Relaxed surfaces of FeMn2Al2Ga (P4/mmm)

Miller indices refer to the conventional cell with roughly a = 2.7 Å, c = 10.9 Å. A slab's termination, or an adsorbate's site, needn't be the most stable one. Unless it was free, the lattice is the bulk crystal's, which may come from another functional.

A (103) slab (16 Al, 8 Fe, 8 Ga and 16 Mn atoms), relaxed in r2SCAN:
48
Lattice="2.7203 0 0 0 27.4532 0 0 0 20.885" pbc="T T F"
Ga 1.36 5.255 6.879
Ga 1.36 18.982 6.879
Mn 0 7.567 7.026
Al 1.36 9.929 7.048
Mn 0 21.294 7.026
Al 1.36 23.656 7.048
Al 1.36 0.534 7.071
Mn 0 2.953 7.085
Al 1.36 14.261 7.071
Mn 0 16.679 7.085
Fe 0 12.062 7.443
Fe 0 25.789 7.443
Ga 1.36 3.68 9.291
Mn 0 5.935 9.265
Al 1.36 8.26 9.273
Ga 1.36 17.407 9.291
Mn 0 19.662 9.265
Al 1.36 21.987 9.273
Mn 0 1.359 9.384
Fe 0 10.505 9.404
Mn 0 15.086 9.384
Fe 0 24.231 9.404
Al 1.36 12.793 9.453
Al 1.36 26.52 9.453
Al 1.36 6.573 11.432
Al 1.36 20.3 11.432
Mn 0 4.28 11.501
Fe 0 8.862 11.481
Mn 0 18.007 11.501
Fe 0 22.589 11.481
Ga 1.36 1.96 11.594
Al 1.36 11.106 11.612
Mn 0 13.431 11.62
Ga 1.36 15.686 11.594
Al 1.36 24.833 11.612
Mn 0 27.158 11.62
Fe 0 7.304 13.442
Fe 0 21.031 13.442
Mn 0 2.687 13.8
Al 1.36 5.106 13.814
Al 1.36 9.438 13.837
Mn 0 16.414 13.8
Al 1.36 18.832 13.814
Al 1.36 23.164 13.837
Mn 0 11.799 13.859
Mn 0 25.526 13.859
Ga 1.36 0.385 14.006
Ga 1.36 14.111 14.006

A (103) slab with H added as an adsorbate (48 Al, 24 Fe, 24 Ga, 1 H and 48 Mn atoms, net moment 0.1 μB), relaxed in r2SCAN with the first 72 atoms held:
145
Lattice="8.161 0 0 0 27.4532 0 0 0 20.885" pbc="T T F"
Ga 1.36 5.255 5.629
Ga 4.08 5.255 5.629
Ga 6.801 5.255 5.629
Ga 1.36 18.982 5.629
Ga 4.08 18.982 5.629
Ga 6.801 18.982 5.629
Al 1.36 0.534 5.821
Al 4.08 0.534 5.821
Al 6.801 0.534 5.821
Mn 0 2.953 5.835
Mn 2.72 2.953 5.835
Mn 5.441 2.953 5.835
Mn 0 7.567 5.776
Mn 2.72 7.567 5.776
Mn 5.441 7.567 5.776
Al 1.36 9.929 5.798
Al 4.08 9.929 5.798
Al 6.801 9.929 5.798
Al 1.36 14.261 5.821
Al 4.08 14.261 5.821
Al 6.801 14.261 5.821
Mn 0 16.679 5.835
Mn 2.72 16.679 5.835
Mn 5.441 16.679 5.835
Mn 0 21.294 5.776
Mn 2.72 21.294 5.776
Mn 5.441 21.294 5.776
Al 1.36 23.656 5.798
Al 4.08 23.656 5.798
Al 6.801 23.656 5.798
Fe 0 12.062 6.193
Fe 2.72 12.062 6.193
Fe 5.441 12.062 6.193
Fe 0 25.789 6.193
Fe 2.72 25.789 6.193
Fe 5.441 25.789 6.193
Ga 1.36 3.68 8.041
Ga 4.08 3.68 8.041
Ga 6.801 3.68 8.041
Mn 0 5.935 8.015
Mn 2.72 5.935 8.015
Mn 5.441 5.935 8.015
Al 1.36 8.26 8.023
Al 4.08 8.26 8.023
Al 6.801 8.26 8.023
Ga 1.36 17.407 8.041
Ga 4.08 17.407 8.041
Ga 6.801 17.407 8.041
Mn 0 19.662 8.015
Mn 2.72 19.662 8.015
Mn 5.441 19.662 8.015
Al 1.36 21.987 8.023
Al 4.08 21.987 8.023
Al 6.801 21.987 8.023
Mn 0 1.359 8.134
Mn 2.72 1.359 8.134
Mn 5.441 1.359 8.134
Mn 0 15.086 8.134
Mn 2.72 15.086 8.134
Mn 5.441 15.086 8.134
Fe 0 10.505 8.154
Fe 2.72 10.505 8.154
Fe 5.441 10.505 8.154
Al 1.36 12.793 8.203
Al 4.08 12.793 8.203
Al 6.801 12.793 8.203
Fe 0 24.231 8.154
Fe 2.72 24.231 8.154
Fe 5.441 24.231 8.154
Al 1.36 26.52 8.203
Al 4.08 26.52 8.203
Al 6.801 26.52 8.203
Mn 5.441 4.273 10.243
Al 1.36 6.586 10.167
Al 4.082 6.57 10.177
Al 6.799 6.57 10.177
Fe 2.726 8.861 10.23
Fe 5.441 8.861 10.229
Fe 8.155 8.861 10.23
Al 1.36 20.296 10.181
Al 4.081 20.295 10.181
Al 6.801 20.295 10.181
Fe 2.727 22.588 10.233
Fe 5.441 22.584 10.228
Fe 8.154 22.588 10.233
Mn 0.005 4.287 10.27
Mn 2.716 4.287 10.27
Ga 1.36 15.684 10.345
Ga 4.081 15.684 10.345
Ga 6.801 15.684 10.345
Mn 0 18.003 10.253
Mn 2.72 18.003 10.253
Mn 5.441 18.003 10.253
Ga 1.36 1.97 10.353
Ga 4.074 1.967 10.364
Ga 6.807 1.967 10.364
Al 1.36 11.103 10.362
Al 4.08 11.104 10.364
Al 6.801 11.104 10.364
Mn 0 13.428 10.371
Mn 2.72 13.428 10.371
Mn 5.441 13.429 10.372
Al 1.36 24.832 10.357
Al 4.083 24.831 10.361
Al 6.798 24.831 10.361
Mn 0.001 27.157 10.364
Mn 2.719 27.157 10.364
Mn 5.441 27.159 10.369
Fe 2.727 7.293 12.188
Fe 5.441 7.304 12.187
Fe 8.154 7.293 12.188
Fe 0.001 21.027 12.19
Fe 2.719 21.027 12.19
Fe 5.441 21.029 12.19
Al 1.36 5.115 12.543
Al 4.09 5.099 12.542
Al 6.791 5.099 12.542
Mn 0.01 2.679 12.578
Mn 2.711 2.679 12.578
Mn 5.441 2.685 12.578
Al 1.36 9.429 12.585
Al 4.08 9.436 12.592
Al 6.801 9.436 12.592
Mn 0 11.795 12.611
Mn 2.72 11.795 12.611
Mn 5.441 11.795 12.613
Mn 0 16.408 12.55
Mn 2.721 16.408 12.55
Mn 5.441 16.409 12.551
Al 1.36 18.827 12.562
Al 4.081 18.828 12.564
Al 6.801 18.828 12.564
Al 1.36 23.161 12.589
Al 4.083 23.162 12.587
Al 6.798 23.162 12.587
Mn 2.722 25.514 12.599
Mn 5.441 25.533 12.616
Mn 8.16 25.514 12.599
Ga 1.36 0.346 12.717
Ga 4.072 0.381 12.747
Ga 6.81 0.381 12.747
Ga 1.36 14.108 12.752
Ga 4.08 14.108 12.753
Ga 6.801 14.108 12.753
H 1.36 3.476 13.504

A (103) slab with H added as an adsorbate (48 Al, 24 Fe, 24 Ga, 1 H and 48 Mn atoms, net moment 0.1 μB), relaxed in r2SCAN with the first 72 atoms held:
145
Lattice="8.161 0 0 0 27.4532 0 0 0 20.885" pbc="T T F"
Ga 1.36 5.255 5.629
Ga 4.08 5.255 5.629
Ga 6.801 5.255 5.629
Ga 1.36 18.982 5.629
Ga 4.08 18.982 5.629
Ga 6.801 18.982 5.629
Al 1.36 0.534 5.821
Al 4.08 0.534 5.821
Al 6.801 0.534 5.821
Mn 0 2.953 5.835
Mn 2.72 2.953 5.835
Mn 5.441 2.953 5.835
Mn 0 7.567 5.776
Mn 2.72 7.567 5.776
Mn 5.441 7.567 5.776
Al 1.36 9.929 5.798
Al 4.08 9.929 5.798
Al 6.801 9.929 5.798
Al 1.36 14.261 5.821
Al 4.08 14.261 5.821
Al 6.801 14.261 5.821
Mn 0 16.679 5.835
Mn 2.72 16.679 5.835
Mn 5.441 16.679 5.835
Mn 0 21.294 5.776
Mn 2.72 21.294 5.776
Mn 5.441 21.294 5.776
Al 1.36 23.656 5.798
Al 4.08 23.656 5.798
Al 6.801 23.656 5.798
Fe 0 12.062 6.193
Fe 2.72 12.062 6.193
Fe 5.441 12.062 6.193
Fe 0 25.789 6.193
Fe 2.72 25.789 6.193
Fe 5.441 25.789 6.193
Ga 1.36 3.68 8.041
Ga 4.08 3.68 8.041
Ga 6.801 3.68 8.041
Mn 0 5.935 8.015
Mn 2.72 5.935 8.015
Mn 5.441 5.935 8.015
Al 1.36 8.26 8.023
Al 4.08 8.26 8.023
Al 6.801 8.26 8.023
Ga 1.36 17.407 8.041
Ga 4.08 17.407 8.041
Ga 6.801 17.407 8.041
Mn 0 19.662 8.015
Mn 2.72 19.662 8.015
Mn 5.441 19.662 8.015
Al 1.36 21.987 8.023
Al 4.08 21.987 8.023
Al 6.801 21.987 8.023
Mn 0 1.359 8.134
Mn 2.72 1.359 8.134
Mn 5.441 1.359 8.134
Mn 0 15.086 8.134
Mn 2.72 15.086 8.134
Mn 5.441 15.086 8.134
Fe 0 10.505 8.154
Fe 2.72 10.505 8.154
Fe 5.441 10.505 8.154
Al 1.36 12.793 8.203
Al 4.08 12.793 8.203
Al 6.801 12.793 8.203
Fe 0 24.231 8.154
Fe 2.72 24.231 8.154
Fe 5.441 24.231 8.154
Al 1.36 26.52 8.203
Al 4.08 26.52 8.203
Al 6.801 26.52 8.203
Mn 2.725 4.282 10.242
Mn 5.441 4.278 10.246
Mn 8.156 4.282 10.242
Al 1.36 6.566 10.162
Al 4.074 6.579 10.197
Al 6.808 6.579 10.197
Fe 0.033 8.855 10.248
Fe 2.688 8.855 10.248
Fe 5.441 8.856 10.218
Al 1.36 20.296 10.181
Al 4.081 20.295 10.181
Al 6.8 20.295 10.181
Fe 2.722 22.587 10.23
Fe 5.441 22.586 10.231
Fe 8.159 22.587 10.23
Ga 1.36 1.964 10.346
Ga 4.08 1.961 10.343
Ga 6.801 1.961 10.343
Ga 1.36 15.686 10.343
Ga 4.081 15.685 10.345
Ga 6.8 15.685 10.345
Mn 0 18.005 10.252
Mn 2.72 18.005 10.252
Mn 5.441 18.003 10.253
Al 1.36 11.116 10.351
Al 4.079 11.097 10.358
Al 6.802 11.097 10.358
Mn 2.722 13.432 10.37
Mn 5.441 13.427 10.371
Mn 8.16 13.432 10.37
Al 1.36 24.832 10.361
Al 4.08 24.831 10.363
Al 6.801 24.831 10.363
Mn 0 27.159 10.372
Mn 2.72 27.159 10.372
Mn 5.441 27.156 10.369
Fe 0.047 7.297 12.225
Fe 2.674 7.297 12.225
Fe 5.441 7.293 12.195
Fe 0 21.028 12.19
Fe 2.72 21.028 12.19
Fe 5.441 21.028 12.19
Mn 2.726 2.677 12.547
Mn 5.441 2.679 12.544
Mn 8.156 2.677 12.547
Al 1.36 5.027 12.516
Al 4.092 5.077 12.543
Al 6.79 5.077 12.543
Mn 0 16.411 12.549
Mn 2.721 16.411 12.549
Mn 5.441 16.408 12.549
Al 4.078 9.428 12.578
Al 6.803 9.428 12.578
Al 1.36 9.478 12.575
Mn 2.724 11.804 12.608
Mn 5.441 11.79 12.602
Mn 8.157 11.804 12.608
Al 1.36 18.827 12.563
Al 4.081 18.827 12.563
Al 6.801 18.827 12.563
Al 1.36 23.162 12.589
Al 4.081 23.162 12.589
Al 6.801 23.162 12.589
Mn 0 25.522 12.61
Mn 2.72 25.522 12.61
Mn 5.441 25.523 12.612
Ga 1.36 0.387 12.752
Ga 4.081 0.381 12.754
Ga 6.8 0.381 12.754
Ga 1.36 14.112 12.751
Ga 4.083 14.11 12.754
Ga 6.799 14.11 12.754
H 1.36 6.812 13.265

A (103) slab (48 Al, 24 Fe, 24 Ga and 48 Mn atoms), relaxed in r2SCAN with the first 72 atoms held:
144
Lattice="8.161 0 0 0 27.4532 0 0 0 20.885" pbc="T T F"
Ga 1.36 5.255 5.629
Ga 4.08 5.255 5.629
Ga 6.801 5.255 5.629
Ga 1.36 18.982 5.629
Ga 4.08 18.982 5.629
Ga 6.801 18.982 5.629
Al 1.36 0.534 5.821
Al 4.08 0.534 5.821
Al 6.801 0.534 5.821
Mn 0 2.953 5.835
Mn 2.72 2.953 5.835
Mn 5.441 2.953 5.835
Mn 0 7.567 5.776
Mn 2.72 7.567 5.776
Mn 5.441 7.567 5.776
Al 1.36 9.929 5.798
Al 4.08 9.929 5.798
Al 6.801 9.929 5.798
Al 1.36 14.261 5.821
Al 4.08 14.261 5.821
Al 6.801 14.261 5.821
Mn 0 16.679 5.835
Mn 2.72 16.679 5.835
Mn 5.441 16.679 5.835
Mn 0 21.294 5.776
Mn 2.72 21.294 5.776
Mn 5.441 21.294 5.776
Al 1.36 23.656 5.798
Al 4.08 23.656 5.798
Al 6.801 23.656 5.798
Fe 0 12.062 6.193
Fe 2.72 12.062 6.193
Fe 5.441 12.062 6.193
Fe 0 25.789 6.193
Fe 2.72 25.789 6.193
Fe 5.441 25.789 6.193
Ga 1.36 3.68 8.041
Ga 4.08 3.68 8.041
Ga 6.801 3.68 8.041
Mn 0 5.935 8.015
Mn 2.72 5.935 8.015
Mn 5.441 5.935 8.015
Al 1.36 8.26 8.023
Al 4.08 8.26 8.023
Al 6.801 8.26 8.023
Ga 1.36 17.407 8.041
Ga 4.08 17.407 8.041
Ga 6.801 17.407 8.041
Mn 0 19.662 8.015
Mn 2.72 19.662 8.015
Mn 5.441 19.662 8.015
Al 1.36 21.987 8.023
Al 4.08 21.987 8.023
Al 6.801 21.987 8.023
Mn 0 1.359 8.134
Mn 2.72 1.359 8.134
Mn 5.441 1.359 8.134
Mn 0 15.086 8.134
Mn 2.72 15.086 8.134
Mn 5.441 15.086 8.134
Fe 0 10.505 8.154
Fe 2.72 10.505 8.154
Fe 5.441 10.505 8.154
Al 1.36 12.793 8.203
Al 4.08 12.793 8.203
Al 6.801 12.793 8.203
Fe 0 24.231 8.154
Fe 2.72 24.231 8.154
Fe 5.441 24.231 8.154
Al 1.36 26.52 8.203
Al 4.08 26.52 8.203
Al 6.801 26.52 8.203
Mn 5.441 4.274 10.249
Al 1.36 6.571 10.18
Al 4.082 6.567 10.181
Al 6.8 6.567 10.181
Fe 2.724 8.858 10.229
Fe 5.441 8.858 10.231
Fe 8.158 8.858 10.229
Al 1.36 20.295 10.182
Al 4.081 20.294 10.181
Al 6.801 20.294 10.181
Fe 2.724 22.585 10.231
Fe 5.441 22.585 10.23
Fe 8.157 22.585 10.231
Ga 1.36 1.959 10.345
Ga 4.08 1.958 10.348
Ga 6.801 1.958 10.348
Mn 0 4.279 10.26
Mn 2.72 4.279 10.26
Ga 1.36 15.683 10.344
Ga 4.081 15.683 10.344
Ga 6.801 15.683 10.344
Mn 0 18.002 10.253
Mn 2.72 18.002 10.253
Mn 5.441 18.003 10.253
Al 1.36 11.101 10.362
Al 4.08 11.102 10.363
Al 6.801 11.102 10.363
Mn 0 13.427 10.371
Mn 2.72 13.427 10.371
Mn 5.441 13.427 10.371
Al 1.36 24.829 10.361
Al 4.081 24.83 10.363
Al 6.8 24.83 10.363
Mn 0 27.155 10.368
Mn 2.72 27.155 10.368
Mn 5.441 27.155 10.371
Fe 2.722 7.299 12.188
Fe 5.441 7.301 12.192
Fe 8.16 7.299 12.188
Fe 0.001 21.026 12.19
Fe 2.72 21.026 12.19
Fe 5.441 21.027 12.19
Mn 0 2.678 12.556
Mn 2.72 2.678 12.556
Mn 5.441 2.68 12.555
Al 1.36 5.101 12.562
Al 4.082 5.101 12.562
Al 6.8 5.101 12.562
Al 1.36 9.432 12.587
Al 4.08 9.433 12.589
Al 6.801 9.433 12.589
Mn 0 11.793 12.611
Mn 2.72 11.793 12.611
Mn 5.441 11.794 12.611
Mn 0 16.407 12.55
Mn 2.72 16.407 12.55
Mn 5.441 16.407 12.551
Al 1.36 18.826 12.563
Al 4.081 18.826 12.563
Al 6.801 18.826 12.563
Al 1.36 23.161 12.589
Al 4.081 23.16 12.589
Al 6.801 23.16 12.589
Mn 0 25.52 12.607
Mn 2.721 25.52 12.607
Mn 5.441 25.52 12.613
Ga 1.36 0.375 12.742
Ga 4.079 0.377 12.749
Ga 6.803 0.377 12.749
Ga 1.36 14.107 12.751
Ga 4.08 14.107 12.752
Ga 6.801 14.107 12.752
